Relaxed point defects in Li6ZnSi3Te2Se8 (C2)

Each is one defect in a periodic cell, named by the atoms that it adds and removes. Nearby atoms may have rearranged, and its site needn't be the most stable one. Unless it was free, the lattice is the bulk crystal's, which may come from another functional.

Li in place of one Te atom (Li19Se24Si9Te5Zn3, charge -1), relaxed in r2SCAN+rVV10:
60
Lattice="6.411 -8.7539 -0.0354 6.411 8.7539 -0.0354 -0.1829 0 12.5733" pbc="T T T"
Si 6.436 -3.21 -0.027
Si 0.084 0.08 0.214
Se 8.252 -4.38 0.549
Se 1.832 -1.461 0.526
Se 8.213 1.64 0.579
Li 9.243 3.932 0.939
Li 10.017 -2.483 1.189
Li 3.61 0.118 1.235
Te 5.801 -1.599 1.861
Te 5.752 4.308 1.906
Li 6.173 -6.78 2.053
Li 7.887 0.142 2.522
Li 7.851 6.135 2.608
Li 8.948 -4.728 2.92
Se 3.243 1.614 3.244
Se 3.256 -4.257 3.337
Se 9.67 -1.291 3.362
Si 11.537 0.105 3.692
Si 5.103 -3.094 3.822
Si 5.093 2.726 3.85
Se 6.834 -4.524 4.281
Se 6.897 1.463 4.404
Se 6.827 7.332 4.436
Li 2.473 -0.106 4.959
Li 8.798 -2.876 5.086
Li 8.944 2.851 5.073
Se 4.513 -1.592 5.449
Se 4.409 4.235 5.438
Se 10.79 1.31 5.645
Zn 6.264 5.78 6.199
Zn 6.238 -6.03 6.251
Zn 6.298 -0.074 6.259
Se 1.771 1.33 6.903
Se 8.134 -1.515 7.049
Se 8.073 4.252 6.99
Li 3.697 -3.011 7.393
Li 3.664 2.895 7.474
Li 10.149 -0.038 7.594
Se 5.757 -4.34 8.039
Se 5.69 1.493 8.096
Se 5.762 7.283 8.105
Si 7.536 -3.052 8.634
Si 1.166 -0.139 8.574
Si 7.492 2.795 8.647
Se 3.015 -1.327 9.075
Se 9.412 -4.146 9.156
Se 9.296 1.64 9.266
Li 4.901 -5.757 9.902
Li 4.778 0.147 9.971
Li 4.765 6.171 10.1
Te 6.96 -7.437 10.483
Te 6.848 -1.586 10.643
Te 6.791 4.313 10.622
Li 2.642 -2.674 11.161
Li 2.533 3.116 11.154
Li 8.976 0.249 11.306
Se 4.483 -4.444 11.965
Se 10.877 -1.162 12.02
Se 4.353 1.539 11.958
Si 6.161 2.702 12.536

Li in place of one Te atom (Li19Se24Si9Te5Zn3, charge +2, atomic moments summing to 0.5 μB), loosely relaxed in r2SCAN+rVV10:
60
Lattice="6.411 -8.7539 -0.0354 6.411 8.7539 -0.0354 -0.1829 0 12.5733" pbc="T T T"
Si 6.513 -3.204 -0.021
Si 6.499 2.724 -0.029
Se 8.368 -4.339 0.471
Se 2.068 -1.54 0.582
Se 8.429 1.722 0.569
Li 8.829 4.575 0.671
Li 10.183 -2.766 1.247
Li 3.809 0.179 1.269
Li 10.638 2.809 1.578
Te 5.911 -1.591 1.882
Te 5.842 4.283 1.924
Li 7.853 0.29 2.506
Li 8.078 -5.508 2.554
Li 7.727 6.152 2.663
Se 3.258 -4.211 3.229
Se 9.694 -1.254 3.31
Se 3.319 1.587 3.267
Si 5.105 -3.047 3.832
Si 5.115 2.762 3.89
Se 6.816 -4.462 4.365
Si 11.339 -0.377 4.414
Se 6.889 1.459 4.442
Se 6.873 7.368 4.607
Li 8.804 -3.021 5.019
Li 2.595 0.007 5.028
Li 8.792 2.968 4.983
Se 4.479 -1.607 5.476
Se 10.851 1.46 5.515
Se 4.457 4.28 5.479
Zn 6.394 -5.895 6.349
Zn 6.296 -0.107 6.29
Zn 6.255 5.649 6.457
Se 1.818 1.39 6.922
Se 8.137 -1.579 6.988
Se 8.17 4.274 7.026
Li 3.789 -3.02 7.437
Li 10.072 -0.039 7.539
Li 3.749 2.927 7.505
Se 5.753 1.511 8.102
Se 5.788 -4.38 8.17
Se 5.74 7.361 8.155
Si 1.208 -0.093 8.554
Si 7.56 2.779 8.646
Si 7.591 -3.059 8.657
Se 3.042 -1.285 9.034
Se 9.484 -4.123 9.177
Se 9.387 1.638 9.217
Li 4.818 0.178 9.943
Li 4.922 -5.8 10.036
Li 4.68 6.257 10.247
Te 7.067 -7.468 10.558
Te 6.84 -1.58 10.63
Te 6.874 4.346 10.619
Li 2.901 -2.697 11.067
Li 8.966 0.243 11.223
Li 2.75 3.108 11.174
Si 6.622 7.827 11.721
Se 4.546 1.513 11.984
Se 4.535 -4.5 12.109
Se 10.901 -0.981 12.342

Li in place of one Si atom (Li19Se24Si8Te6Zn3, charge -3), relaxed in r2SCAN+rVV10:
60
Lattice="6.411 -8.7539 -0.0354 6.411 8.7539 -0.0354 -0.1829 0 12.5733" pbc="T T T"
Si 6.362 2.771 0.046
Si 6.404 8.608 -0.009
Se 8.221 -4.197 0.469
Se 1.838 -1.364 0.477
Se 8.193 1.649 0.645
Li 10.257 3.085 1.181
Li 3.556 0.258 1.311
Li 9.935 -2.504 1.364
Te 5.839 -7.399 1.831
Te 5.701 -1.524 1.819
Te 5.733 4.398 1.927
Li 7.784 -5.642 2.434
Li 7.958 6.023 2.528
Li 7.779 0.123 2.555
Se 3.379 -4.259 3.24
Se 9.449 -1.305 3.338
Se 3.266 1.689 3.347
Si 5.157 -3.054 3.823
Si 5.088 2.861 3.915
Li 11.5 -0.243 4.018
Se 6.935 -4.336 4.399
Se 6.928 1.599 4.391
Se 7.128 7.165 4.438
Li 8.934 -2.93 4.938
Li 2.489 -0.064 5.05
Li 8.97 3.014 5.084
Se 4.588 -1.512 5.435
Se 10.77 1.531 5.612
Se 4.504 4.308 5.579
Zn 6.153 -5.891 6.221
Zn 6.449 -0.061 6.167
Zn 6.446 5.785 6.173
Se 8.256 -1.516 6.995
Se 1.731 1.45 6.976
Se 8.17 4.268 7.145
Li 3.737 -2.881 7.391
Li 10.198 0.142 7.481
Li 3.725 2.91 7.514
Se 5.766 7.368 8.046
Se 5.775 -4.217 8.085
Se 5.768 1.473 8.079
Si 7.57 -2.948 8.628
Si 1.129 -0.058 8.576
Si 7.551 2.757 8.716
Se 2.977 -1.225 9.12
Se 9.381 -4.146 9.199
Se 9.319 1.575 9.384
Li 4.823 -5.643 9.889
Li 4.815 6.112 9.931
Li 4.779 0.235 9.982
Te 6.856 -7.379 10.548
Te 6.856 -1.452 10.615
Te 6.791 4.304 10.635
Li 2.526 -2.643 11.131
Li 2.504 3.163 11.223
Li 8.967 0.215 11.435
Se 4.362 -4.221 11.853
Se 10.837 -1.373 11.929
Se 4.361 1.601 11.997
Si 6.189 -3.091 12.479

Li in place of one Si atom (Li19Se24Si8Te6Zn3, charge -2, atomic moments summing to 0.6 μB), relaxed in r2SCAN+rVV10:
60
Lattice="6.411 -8.7539 -0.0354 6.411 8.7539 -0.0354 -0.1829 0 12.5733" pbc="T T T"
Si 6.317 2.764 0.013
Se 1.812 -1.343 0.524
Se 8.097 -4.375 0.551
Se 8.158 1.657 0.607
Li 10.179 3.115 1.143
Li 9.942 -2.711 1.175
Li 3.594 0.247 1.33
Te 5.777 -1.501 1.833
Te 11.923 1.102 1.852
Te 5.739 4.387 1.91
Li 7.993 5.958 2.516
Li 7.572 -5.801 2.567
Li 7.801 0.229 2.569
Se 9.772 -1.092 2.981
Se 3.462 -4.263 3.241
Se 3.239 1.674 3.357
Si 5.205 -3.019 3.836
Si 5.058 2.871 3.889
Se 7.034 -4.232 4.429
Li 11.678 -0.322 4.389
Se 6.905 1.631 4.427
Se 7.261 7.092 4.466
Li 9.072 -2.696 4.816
Li 2.528 -0.048 5.113
Li 8.962 3.06 5.081
Se 4.615 -1.491 5.447
Se 4.488 4.362 5.528
Se 10.814 1.614 5.582
Zn 6.213 -5.822 6.247
Zn 6.421 -0.016 6.231
Zn 6.48 5.752 6.193
Se 8.282 -1.45 6.997
Se 1.732 1.473 7.021
Se 8.181 4.256 7.168
Li 3.71 -2.845 7.388
Li 10.213 0.249 7.488
Li 3.736 2.946 7.483
Se 5.747 7.408 7.978
Se 5.765 -4.171 8.078
Se 5.743 1.49 8.113
Si 7.586 -2.936 8.602
Si 1.108 -0.052 8.598
Si 7.549 2.752 8.739
Se 2.939 -1.228 9.147
Se 9.355 -4.17 9.193
Se 9.319 1.579 9.409
Li 4.835 6.055 9.787
Li 4.797 -5.606 9.879
Li 4.78 0.199 10.004
Te 6.782 -7.393 10.59
Te 6.888 -1.488 10.636
Te 6.774 4.305 10.629
Li 2.477 -2.627 11.163
Li 2.465 3.143 11.222
Li 8.988 0.184 11.446
Se 10.82 -1.501 11.803
Se 4.323 -4.199 11.856
Se 4.318 1.591 11.989
Si 6.174 -3.124 12.495
Si 6.146 8.496 12.528

Zn in place of one Se atom (Li18Se23Si9Te6Zn4, charge +2), loosely relaxed in r2SCAN+rVV10:
60
Lattice="6.411 -8.7539 -0.0354 6.411 8.7539 -0.0354 -0.1829 0 12.5733" pbc="T T T"
Si 12.563 0.034 -0.062
Si 6.407 -3.052 0.075
Se 1.341 -1.441 0.482
Se 8.277 -4.156 0.562
Li 3.401 0.106 1.24
Li 10.301 -2.739 1.269
Li 3.939 -5.329 1.546
Te 6.118 3.964 1.812
Te 5.753 -1.416 1.933
Te 5.841 -7.237 2.018
Li 7.997 -5.506 2.611
Li 7.937 0.103 2.601
Li 7.736 6.137 2.636
Se 9.831 -1.285 3.299
Se 3.328 1.603 3.314
Se 3.265 -3.977 3.445
Si 5.195 2.705 3.847
Si 11.576 -0.049 3.924
Si 5.139 -2.882 3.986
Se 6.951 -4.185 4.465
Se 7.028 1.472 4.452
Se 6.951 7.442 4.589
Li 8.896 3.039 5.028
Li 9.008 -2.839 5.093
Li 2.56 0.122 5.17
Se 10.913 1.552 5.431
Se 4.544 4.278 5.406
Se 4.527 -1.423 5.623
Zn 6.367 -5.789 6.256
Zn 6.362 0.013 6.304
Zn 6.273 5.774 6.321
Se 8.196 -1.437 7.119
Se 1.705 1.472 7.145
Se 8.153 4.305 7.086
Li 10.233 0.214 7.337
Li 3.691 -2.846 7.516
Li 3.699 3.085 7.508
Se 5.725 -4.249 8.131
Se 5.666 1.571 8.086
Se 5.607 7.368 8.229
Si 7.507 -2.976 8.68
Si 1.017 -0.047 8.723
Si 7.435 2.849 8.67
Se 2.791 -1.285 9.245
Se 9.411 -3.982 9.301
Se 9.221 1.608 9.429
Li 9.445 -1.053 9.515
Li 4.561 0.272 9.879
Li 4.712 -5.538 10.02
Li 4.973 6.088 10.391
Te 6.764 -7.244 10.628
Te 6.646 -1.449 10.636
Te 6.862 4.185 10.74
Li 2.5 -2.626 11.303
Li 2.598 3.194 11.298
Zn 8.248 0.717 11.592
Se 4.377 -4.179 12.046
Se 10.313 -0.884 12.011
Se 4.331 1.45 11.984
Si 6.393 2.256 12.413

Zn in place of one Se atom (Li18Se23Si9Te6Zn4, charge +4), loosely relaxed in r2SCAN+rVV10:
60
Lattice="6.411 -8.7539 -0.0354 6.411 8.7539 -0.0354 -0.1829 0 12.5733" pbc="T T T"
Si 6.353 8.427 0.04
Se 8.227 -4.368 0.488
Se 1.693 -1.673 0.451
Li 10.012 -2.747 1.343
Li 3.302 0.116 1.447
Li 4.074 -5.562 1.521
Te 5.727 -1.585 1.834
Te 5.948 -7.479 1.995
Te 5.865 4.22 1.96
Li 7.912 -5.589 2.601
Li 7.814 0.038 2.6
Li 7.981 6.063 2.611
Se 9.699 -1.308 3.339
Se 3.304 -4.247 3.419
Se 3.228 1.587 3.402
Si 5.145 -3.091 3.927
Si 11.525 -0.171 3.924
Si 5.062 2.691 3.949
Se 6.97 1.52 4.364
Se 6.966 -4.329 4.47
Se 6.899 7.263 4.454
Li 8.926 -2.872 5.114
Li 2.472 -0.078 5.117
Li 8.984 2.858 5.095
Se 4.551 -1.493 5.431
Se 10.947 1.337 5.549
Se 4.435 4.24 5.485
Zn 6.427 -0.115 6.14
Zn 6.225 5.719 6.203
Zn 6.397 -5.996 6.28
Se 8.073 4.308 6.998
Se 8.244 -1.434 7.094
Se 1.782 1.175 7.187
Li 3.776 -2.954 7.268
Li 3.636 2.885 7.446
Li 10.2 0.174 7.676
Se 5.666 1.449 7.95
Se 5.732 -4.314 8.025
Se 5.67 7.208 8.129
Si 7.303 2.841 8.526
Si 7.523 -3.023 8.567
Si 1.068 -0.335 8.73
Se 9.31 -4.218 9.143
Se 2.962 -1.595 9.284
Se 9.199 2.075 9.502
Li 4.731 0.179 9.783
Li 5.137 -5.706 9.927
Li 10.817 -2.491 9.983
Zn 9.114 4.844 10.182
Te 6.471 4.392 10.501
Te 6.772 -1.537 10.596
Te 6.887 -7.586 10.667
Li 2.396 3.115 11.119
Li 8.913 0.215 11.151
Li 3.681 -1.725 11.81
Se 4.422 -4.387 11.942
Se 4.236 1.393 11.968
Se 10.622 -1.287 12.083
Si 5.604 3.01 12.414
Si 6.292 -3.133 12.523

Zn in place of one Se atom (Li18Se23Si9Te6Zn4, charge -2), loosely relaxed in r2SCAN+rVV10:
60
Lattice="6.411 -8.7539 -0.0354 6.411 8.7539 -0.0354 -0.1829 0 12.5733" pbc="T T T"
Si 6.268 2.771 0.333
Se 8.191 -4.157 0.554
Se 1.734 -1.376 0.553
Li 10.01 -2.504 1.128
Se 8.081 1.586 1.066
Li 10.063 3.142 1.059
Li 3.516 0.237 1.526
Te 5.801 -7.304 1.848
Te 5.825 -1.439 1.929
Te 5.46 4.399 2.119
Li 7.835 -5.588 2.505
Li 7.663 5.945 2.482
Se 3.346 -4.092 3.023
Se 9.741 -1.167 3.238
Li 7.666 0.28 3.206
Se 3.129 1.736 3.53
Si 5.119 -2.998 3.804
Si 11.592 -0.063 3.817
Si 4.887 3.032 4.199
Se 6.893 -4.315 4.389
Li 9.301 2.717 4.359
Se 6.971 7.399 4.379
Li 8.761 -2.706 4.959
Li 2.601 -0.022 5.155
Zn 6.752 2.025 5.216
Se 4.614 -1.555 5.49
Se 11.002 1.365 5.504
Se 4.16 4.602 5.743
Zn 6.731 -0.202 6
Se 8.098 4.031 6.099
Zn 6.292 5.734 6.109
Zn 6.408 -5.87 6.291
Se 1.807 1.38 7.097
Se 8.32 -1.614 7.163
Li 3.61 -3.063 7.302
Li 10.263 -0.022 7.558
Li 3.784 2.97 7.616
Se 5.831 1.512 7.802
Se 5.782 -4.299 8.103
Se 5.87 7.224 8.105
Si 7.57 3.098 8.386
Si 7.609 -3.066 8.749
Si 1.203 -0.169 8.679
Se 9.373 1.739 9.03
Se 3.036 -1.344 9.184
Se 9.373 -4.264 9.416
Li 4.82 -5.666 9.928
Li 4.818 0.417 9.89
Li 4.956 5.914 10.117
Te 6.915 -7.369 10.596
Te 6.853 -1.434 10.604
Te 6.78 3.99 10.834
Li 2.326 -2.792 11.175
Li 8.798 0.703 11.294
Li 2.628 3.058 11.465
Se 10.684 -1.138 11.801
Se 4.389 -4.165 11.868
Se 4.382 1.42 12.199
Si 6.191 -3.007 12.512
Si 6.177 8.578 12.497

Zn in place of one Se atom (Li18Se23Si9Te6Zn4, charge -4), loosely relaxed in r2SCAN+rVV10:
60
Lattice="6.411 -8.7539 -0.0354 6.411 8.7539 -0.0354 -0.1829 0 12.5733" pbc="T T T"
Se 8.135 -4.13 0.357
Se 2.003 -1.473 0.528
Se 8.22 1.457 0.563
Li 9.949 -2.542 1.061
Li 3.755 0.151 1.332
Li 10.129 2.962 1.429
Te 5.979 -7.426 1.805
Te 5.717 4.285 1.787
Te 5.71 -1.67 2.096
Li 7.784 -5.49 2.389
Li 7.836 5.931 2.492
Li 7.73 0.097 2.576
Se 9.703 -1.231 3.147
Se 3.189 1.675 3.269
Se 3.163 -4.348 3.44
Si 5.028 2.837 3.805
Si 4.97 -3.129 3.994
Si 11.472 0.08 3.972
Se 6.875 7.253 4.32
Se 6.812 1.548 4.397
Se 6.687 -4.548 4.55
Li 8.752 -3.003 4.591
Li 2.412 -0.065 4.988
Li 8.78 2.964 5.273
Se 4.363 4.365 5.363
Se 4.331 -1.649 5.641
Zn 6.178 -0.09 6.203
Zn 6.22 5.88 6.17
Se 8.153 -1.556 6.52
Zn 6.044 -5.831 6.637
Se 10.42 1.681 6.556
Se 1.603 1.37 6.949
Se 7.88 4.394 7.058
Li 3.552 2.942 7.258
Li 3.623 -3.118 7.585
Li 9.851 -0.324 7.929
Se 5.39 1.455 7.933
Se 5.76 7.363 8.142
Se 5.87 -4.043 8.408
Si 7.764 -2.699 8.484
Si 7.393 2.575 8.497
Si 1.187 -0.12 8.639
Se 9.502 -4.088 8.936
Zn 9.761 2.172 8.96
Se 2.991 -1.329 9.207
Li 5.124 -0.033 9.977
Li 4.871 6.02 10.008
Te 7.8 -0.831 10.091
Li 5.22 -5.509 10.3
Te 7.148 -7.373 10.605
Te 6.76 4.159 10.577
Li 2.526 -2.92 11.157
Li 2.751 3.359 11.175
Li 9.785 0.959 11.311
Se 10.991 -1.224 11.869
Se 4.409 1.459 11.924
Se 4.239 -4.399 12.165
Si 6.005 -2.876 12.326
Si 6.232 2.624 12.51
Si 0.058 -0.201 12.561

Zn in place of one Se atom (Li18Se23Si9Te6Zn4, charge +1, atomic moments summing to 0.5 μB), loosely relaxed in r2SCAN+rVV10:
60
Lattice="6.411 -8.7539 -0.0354 6.411 8.7539 -0.0354 -0.1829 0 12.5733" pbc="T T T"
Si 12.646 -0.032 -0.06
Si 6.417 -3.047 0.044
Si 6.748 2.174 0.071
Se 8.268 -4.171 0.558
Se 1.508 -1.385 0.551
Li 10.157 -2.645 1.342
Li 3.478 0.204 1.313
Li 10.265 3.417 1.415
Te 5.773 -1.418 1.92
Te 5.835 4.241 1.937
Te 5.779 -7.252 1.965
Li 7.861 0.428 2.326
Li 7.91 -5.539 2.573
Li 7.666 6.121 2.656
Se 9.623 -1.121 3.293
Se 3.245 -3.987 3.397
Se 3.252 1.666 3.39
Si 5.129 -2.898 3.94
Si 11.474 -0.026 3.891
Si 5.085 2.864 3.89
Se 6.928 -4.21 4.439
Se 6.922 1.559 4.389
Se 6.826 7.44 4.581
Li 8.968 -2.822 5.032
Li 8.832 3.063 5.028
Li 2.507 0.059 5.137
Se 10.872 1.577 5.419
Se 4.528 -1.435 5.585
Se 4.437 4.31 5.577
Zn 6.351 -5.814 6.232
Zn 6.374 0.035 6.248
Zn 6.22 5.779 6.369
Se 8.187 -1.476 7.088
Se 1.698 1.439 7.113
Se 8.13 4.322 7.114
Li 10.242 0.162 7.29
Li 3.7 -2.858 7.502
Li 3.692 2.985 7.589
Se 5.718 -4.297 8.102
Se 5.721 1.534 8.111
Se 5.633 7.362 8.274
Si 7.504 -3.023 8.657
Si 1.05 -0.045 8.736
Si 7.494 2.815 8.708
Se 2.846 -1.262 9.237
Se 9.414 -4.03 9.293
Se 9.328 1.565 9.311
Li 9.518 -1.15 9.486
Li 4.764 -5.591 10.013
Li 4.652 0.25 9.952
Li 5.058 5.946 10.39
Te 6.725 -1.48 10.597
Te 6.842 -7.252 10.661
Te 6.987 4.074 10.855
Li 2.503 -2.612 11.292
Li 2.735 3.167 11.366
Zn 8.349 0.69 11.536
Se 4.39 -4.163 11.99
Se 10.455 -1.003 11.964
Se 4.477 1.427 12.05

Zn in place of one Se atom (Li18Se23Si9Te6Zn4, charge +3, atomic moments summing to 0.5 μB), loosely relaxed in r2SCAN+rVV10:
60
Lattice="6.411 -8.7539 -0.0354 6.411 8.7539 -0.0354 -0.1829 0 12.5733" pbc="T T T"
Si 6.187 2.537 -0.033
Si 6.337 8.438 -0.035
Se 8.062 -4.361 0.45
Se 1.804 -1.533 0.524
Li 9.949 -2.848 1.327
Li 4.161 -5.498 1.459
Li 3.431 0.299 1.497
Te 5.932 -7.523 1.943
Te 5.727 -1.535 1.879
Te 5.756 4.154 1.874
Li 7.867 0.131 2.49
Li 7.815 5.869 2.548
Li 7.876 -5.61 2.557
Se 9.68 -1.32 3.285
Se 3.287 -4.258 3.365
Se 3.208 1.652 3.492
Si 5.089 -3.079 3.946
Si 11.535 -0.227 3.885
Si 5.097 2.747 3.938
Se 6.95 1.479 4.339
Se 6.915 -4.342 4.422
Se 6.931 7.233 4.407
Li 8.934 -2.948 5.04
Li 2.468 -0.089 5.113
Li 8.976 2.822 5.059
Se 4.487 -1.546 5.513
Se 10.96 1.3 5.482
Se 4.519 4.295 5.5
Zn 6.375 -0.121 6.147
Zn 6.379 5.679 6.24
Zn 6.381 -5.99 6.253
Se 8.176 -1.539 6.998
Se 8.224 4.248 7.018
Se 1.794 1.248 7.144
Li 3.773 -2.961 7.486
Li 10.164 -0.024 7.49
Li 3.698 2.94 7.453
Se 5.742 1.506 7.926
Se 5.748 -4.386 8.057
Se 5.722 7.215 8.09
Si 7.553 2.711 8.543
Si 7.514 -3.056 8.557
Si 1.037 -0.215 8.709
Se 9.319 -4.2 9.176
Se 9.341 1.6 9.268
Se 2.871 -1.452 9.369
Li 4.689 0.323 9.736
Li 4.769 -5.638 9.928
Li 4.666 6.063 9.97
Te 6.743 -7.489 10.634
Te 6.724 -1.515 10.565
Te 6.629 4.108 10.563
Li 8.997 0.004 11.099
Li 2.369 3.128 11.132
Zn 2.157 -2.998 11.173
Se 4.223 -4.228 11.903
Li 3.937 -1.133 11.868
Se 4.129 1.44 11.931
Se 10.745 -1.501 12.034
Si 6.142 -3.094 12.499

Zn in place of one Se atom (Li18Se23Si9Te6Zn4, charge -1, atomic moments summing to 0.5 μB), loosely relaxed in r2SCAN+rVV10:
60
Lattice="6.411 -8.7539 -0.0354 6.411 8.7539 -0.0354 -0.1829 0 12.5733" pbc="T T T"
Si 6.378 -3.046 -0.031
Si 6.312 2.784 0.162
Se 1.791 -1.332 0.541
Se 8.209 -4.176 0.564
Se 8.091 1.592 0.911
Li 10.004 -2.518 1.173
Li 10.05 3.161 1.2
Li 3.583 0.303 1.424
Te 5.818 -7.308 1.868
Te 5.794 -1.466 1.935
Te 5.543 4.411 1.996
Li 7.7 5.988 2.444
Li 7.859 -5.601 2.522
Li 7.653 0.35 3.112
Se 3.262 -4.122 3.216
Se 9.706 -1.124 3.234
Se 3.22 1.742 3.465
Si 5.097 -3.01 3.843
Si 11.587 -0.073 3.82
Si 4.947 3.084 4.107
Se 6.885 -4.318 4.391
Se 6.963 7.37 4.372
Li 9.286 2.754 4.672
Li 8.744 -2.7 4.926
Li 2.603 -0.01 5.095
Zn 6.71 2.017 5.236
Se 4.638 -1.514 5.494
Se 11.045 1.344 5.535
Se 4.171 4.618 5.659
Zn 6.787 -0.228 5.964
Zn 6.23 5.811 6.159
Zn 6.431 -5.867 6.292
Se 8.034 4.074 6.445
Se 1.825 1.377 7.07
Se 8.323 -1.643 7.165
Li 3.657 -3.015 7.303
Li 10.224 -0.021 7.532
Li 3.743 3.019 7.556
Se 5.769 1.505 7.825
Se 5.757 -4.319 8.106
Se 5.822 7.291 8.113
Si 7.526 2.877 8.464
Si 7.584 -3.091 8.748
Si 1.193 -0.143 8.666
Se 9.334 1.671 9.118
Se 3.004 -1.358 9.162
Se 9.358 -4.283 9.391
Li 4.792 0.295 9.853
Li 4.779 -5.641 9.967
Li 4.871 5.962 10.047
Te 6.886 -7.357 10.585
Te 6.84 -1.479 10.614
Te 6.829 4.117 10.644
Li 2.431 -2.731 11.197
Li 8.856 0.512 11.357
Li 2.588 3.065 11.436
Se 10.731 -1.202 11.84
Se 4.373 -4.205 11.952
Se 4.418 1.466 12.049
Si 6.199 8.582 12.505

Zn in place of one Te atom (Li18Se24Si9Te5Zn4, charge +2), loosely relaxed in r2SCAN+rVV10:
60
Lattice="6.411 -8.7539 -0.0354 6.411 8.7539 -0.0354 -0.1829 0 12.5733" pbc="T T T"
Si 6.471 2.715 -0.034
Se 8.216 -4.362 0.521
Se 8.323 1.56 0.529
Se 1.905 -1.275 0.582
Li 10.09 -2.902 1.215
Li 9.783 3.482 1.219
Li 3.769 0.288 1.363
Zn 11.281 -0.019 1.573
Te 5.824 -1.562 1.894
Te 5.873 4.312 1.897
Li 7.689 -5.737 2.47
Li 7.725 0.295 2.532
Li 7.857 6.102 2.55
Se 9.749 -1.156 3.17
Se 3.243 1.71 3.335
Se 3.239 -4.128 3.4
Si 5.1 -2.999 3.899
Si 5.081 2.863 3.88
Si 11.567 -0.088 4.049
Se 6.865 -4.377 4.354
Se 6.86 1.556 4.444
Se 6.95 7.41 4.463
Li 8.811 -2.986 5.025
Li 8.84 2.968 5.031
Li 2.598 0.07 5.094
Se 4.512 -1.507 5.522
Se 10.905 1.477 5.475
Se 4.478 4.414 5.462
Zn 6.384 -5.816 6.304
Zn 6.311 -0.022 6.295
Zn 6.314 5.782 6.352
Se 8.167 -1.505 6.965
Se 1.765 1.435 7.042
Se 8.165 4.355 7.014
Li 3.748 2.987 7.447
Li 3.736 -2.877 7.491
Li 10.11 0.009 7.455
Se 5.756 -4.273 8.1
Se 5.729 1.572 8.102
Se 5.732 7.414 8.117
Si 7.569 -2.993 8.617
Si 7.537 2.851 8.618
Si 1.16 -0.074 8.651
Se 9.384 1.698 9.113
Se 9.394 -4.158 9.161
Se 2.974 -1.23 9.209
Li 4.776 -5.588 9.946
Li 4.819 0.235 9.981
Li 4.832 6.012 9.964
Te 6.874 -7.277 10.576
Te 6.862 -1.527 10.608
Te 6.893 4.331 10.641
Li 8.903 0.314 11.094
Li 2.643 -2.669 11.213
Li 2.668 3.17 11.221
Se 4.426 -4.291 11.977
Se 10.795 -1.235 11.975
Se 4.46 1.568 12.008
Si 6.253 -3.137 12.524
Si -0.038 -0.143 12.469

Zn in place of one Te atom (Li18Se24Si9Te5Zn4, charge -2), loosely relaxed in r2SCAN+rVV10:
60
Lattice="6.411 -8.7539 -0.0354 6.411 8.7539 -0.0354 -0.1829 0 12.5733" pbc="T T T"
Si 6.369 2.707 -0.026
Si 0.183 0.033 0.216
Se 1.988 -1.353 0.542
Se 8.181 -4.344 0.583
Se 8.343 1.732 0.612
Li 10.064 3.403 1.207
Li 3.741 0.211 1.298
Li 9.987 -2.606 1.359
Zn 11.389 1.236 1.578
Te 5.877 -1.513 1.89
Te 5.736 4.349 1.895
Li 7.33 -6.027 2.3
Li 7.977 0.251 2.531
Li 7.814 6.149 2.52
Se 3.24 -4.101 3.346
Se 3.181 1.668 3.267
Se 9.686 -1.231 3.439
Si 5.12 -3.022 3.848
Si 11.584 0.064 3.751
Si 5.021 2.827 3.838
Se 6.879 -4.417 4.292
Se 6.838 1.524 4.369
Se 6.903 7.323 4.475
Li 8.901 -2.994 4.975
Li 2.521 -0.053 4.992
Li 8.944 2.887 4.975
Se 4.553 -1.53 5.495
Se 4.477 4.271 5.532
Se 10.862 1.405 5.588
Zn 6.286 -5.887 6.223
Zn 6.367 -0.032 6.244
Zn 6.365 5.758 6.238
Se 1.779 1.411 6.935
Se 8.197 -1.538 6.968
Se 8.171 4.234 7.018
Li 3.73 -2.953 7.427
Li 10.177 -0.004 7.499
Li 3.737 2.905 7.529
Se 5.794 -4.278 8.087
Se 5.766 1.483 8.12
Se 5.788 7.337 8.099
Si 7.589 -2.981 8.638
Si 1.169 -0.063 8.593
Si 7.562 2.789 8.685
Se 3.011 -1.249 9.093
Se 9.435 -4.118 9.193
Se 9.37 1.61 9.27
Li 4.876 -5.672 9.962
Li 4.834 0.153 10.016
Li 4.804 6.195 10.087
Te 6.916 -7.392 10.536
Te 6.811 4.327 10.607
Te 6.98 -1.476 10.658
Li 2.53 -2.599 11.145
Li 2.506 3.18 11.206
Li 9.202 0.321 11.433
Se 4.393 -4.155 11.849
Se 4.322 1.589 11.939
Se 10.972 -1.285 12.14
Si 6.245 -3.117 12.512

Zn in place of one Te atom (Li18Se24Si9Te5Zn4, charge -1, atomic moments summing to 0.4 μB), loosely relaxed in r2SCAN+rVV10:
60
Lattice="6.411 -8.7539 -0.0354 6.411 8.7539 -0.0354 -0.1829 0 12.5733" pbc="T T T"
Si 6.438 2.767 -0.003
Si 0.157 -0.015 0.084
Se 8.303 -4.232 0.499
Se 1.953 -1.35 0.483
Se 8.297 1.657 0.586
Li 10.059 -2.536 1.333
Li 3.721 0.214 1.282
Li 10.159 3.239 1.306
Zn 11.934 1.133 1.792
Te 5.831 -1.542 1.876
Te 5.773 4.361 1.911
Li 7.685 -5.679 2.375
Li 7.857 0.225 2.532
Li 7.826 6.177 2.506
Se 3.212 -4.132 3.335
Se 3.206 1.662 3.268
Se 9.606 -1.234 3.418
Si 5.084 -3.033 3.848
Si 11.475 0.016 3.836
Si 5.033 2.834 3.851
Se 6.843 -4.406 4.351
Se 6.838 1.536 4.385
Se 6.836 7.343 4.455
Li 8.857 -2.981 5.002
Li 2.477 -0.05 4.982
Li 8.915 2.902 5.006
Se 4.507 -1.523 5.474
Se 4.449 4.289 5.514
Se 10.816 1.376 5.626
Zn 6.263 -5.928 6.248
Zn 6.328 -0.038 6.24
Zn 6.317 5.777 6.249
Se 1.755 1.383 6.938
Se 8.157 -1.529 6.971
Se 8.142 4.277 7.006
Li 3.724 -2.938 7.423
Li 3.702 2.905 7.49
Li 10.138 -0.034 7.55
Se 5.758 -4.297 8.076
Se 5.737 1.513 8.102
Se 5.776 7.331 8.126
Si 7.553 -2.999 8.616
Si 1.168 -0.087 8.603
Si 7.537 2.809 8.653
Se 9.411 -4.127 9.15
Se 3.014 -1.253 9.113
Se 9.346 1.643 9.253
Li 4.858 -5.67 9.951
Li 4.804 0.209 9.992
Li 4.78 6.142 10.089
Te 6.942 -7.357 10.525
Te 6.881 -1.496 10.609
Te 6.845 4.336 10.615
Li 2.627 -2.668 11.155
Li 2.605 3.171 11.192
Li 9.026 0.264 11.308
Se 4.439 -4.274 11.939
Se 10.9 -1.214 12.047
Se 4.437 1.599 11.986
Si 6.262 -3.124 12.507
